Relaxed surfaces of HgGeCu2Te4 (I-42m)

Miller indices refer to the conventional cell with roughly a = 6.2 Å, c = 12.0 Å. A slab's termination, or an adsorbate's site, needn't be the most stable one. Unless it was free, the lattice is the bulk crystal's, which may come from another functional.

A (001) slab with H added as an adsorbate (4 Cu, 2 Ge, 1 H, 2 Hg and 8 Te atoms), relaxed in RPBE with the first 11 atoms held:
17
Lattice="6.3441 0 0 0 6.3441 0 0 0 26.5211" pbc="T T F"
Cu 0 3.172 7.058
Te 4.472 1.602 7.243
Te 1.872 4.742 7.243
Hg 0 0 8.843
Ge 3.172 3.172 9.003
Te 1.65 1.669 10.647
Te 4.694 4.675 10.647
Cu 3.172 0 11.991
Cu 0 3.172 12.03
Te 4.822 1.503 13.374
Te 1.522 4.841 13.374
H 2.488 3.878 14.395
Ge 0.005 6.306 15.252
Hg 3.721 2.583 15.829
Te 1.447 1.45 17.141
Te 5.183 4.628 17.171
Cu 3.266 6.156 17.242

A (001) slab with H added as an adsorbate (4 Cu, 2 Ge, 1 H, 2 Hg and 8 Te atoms), relaxed in RPBE with the first 11 atoms held:
17
Lattice="6.3441 0 0 0 6.3441 0 0 0 26.5211" pbc="T T F"
Cu 0 3.172 7.058
Te 4.472 1.602 7.243
Te 1.872 4.742 7.243
Hg 0 0 8.843
Ge 3.172 3.172 9.003
Te 1.65 1.669 10.647
Te 4.694 4.675 10.647
Cu 3.172 0 11.991
Cu 0 3.172 12.03
Te 4.822 1.503 13.374
Te 1.522 4.841 13.374
Hg 3.063 3.04 15.111
Ge 6.136 6.149 15.091
Te 1.151 1.505 16.719
Cu 2.737 6.059 17.279
Te 4.528 4.345 17.384
H 3 4.704 18.289

A (001) slab with H added as an adsorbate (4 Cu, 2 Ge, 1 H, 2 Hg and 8 Te atoms), relaxed in RPBE with the first 11 atoms held:
17
Lattice="6.3441 0 0 0 6.3441 0 0 0 26.5211" pbc="T T F"
Cu 0 3.172 7.058
Te 4.472 1.602 7.243
Te 1.872 4.742 7.243
Hg 0 0 8.843
Ge 3.172 3.172 9.003
Te 1.65 1.669 10.647
Te 4.694 4.675 10.647
Cu 3.172 0 11.991
Cu 0 3.172 12.03
Te 4.822 1.503 13.374
Te 1.522 4.841 13.374
H 0.045 1.548 12.479
Ge 0.058 0.012 15.191
Hg 2.952 3.55 15.502
Te 1.436 1.619 16.998
Te 5.093 4.72 16.991
Cu 3.301 0.041 17.088

A (001) slab with CO added as an adsorbate (1 C, 4 Cu, 2 Ge, 2 Hg, 1 O and 8 Te atoms), relaxed in RPBE with the first 11 atoms held:
18
Lattice="6.3441 0 0 0 6.3441 0 0 0 26.5211" pbc="T T F"
Cu 0 3.172 7.058
Te 4.472 1.602 7.243
Te 1.872 4.742 7.243
Hg 0 0 8.843
Ge 3.172 3.172 9.003
Te 1.65 1.669 10.647
Te 4.694 4.675 10.647
Cu 3.172 0 11.991
Cu 0 3.172 12.03
Te 4.822 1.503 13.374
Te 1.522 4.841 13.374
Ge 6.33 6.339 15.01
Hg 3.162 3.139 15.169
Te 1.4 1.471 16.748
Te 5.001 4.799 16.753
Cu 2.872 5.894 17.647
C 2.285 5.175 19.262
O 1.944 4.794 20.291

A (001) slab (4 Cu, 2 Ge, 2 Hg and 8 Te atoms), relaxed in RPBE with the first 11 atoms held:
16
Lattice="6.3441 0 0 0 6.3441 0 0 0 26.5211" pbc="T T F"
Cu 0 3.172 7.058
Te 4.472 1.602 7.243
Te 1.872 4.742 7.243
Hg 0 0 8.843
Ge 3.172 3.172 9.003
Te 1.65 1.669 10.647
Te 4.694 4.675 10.647
Cu 3.172 0 11.991
Cu 0 3.172 12.03
Te 4.822 1.503 13.374
Te 1.522 4.841 13.374
Ge 0.003 0.002 15.017
Hg 3.175 3.177 15.168
Te 1.308 1.575 16.77
Te 5.046 4.773 16.773
Cu 3.179 0.004 16.951
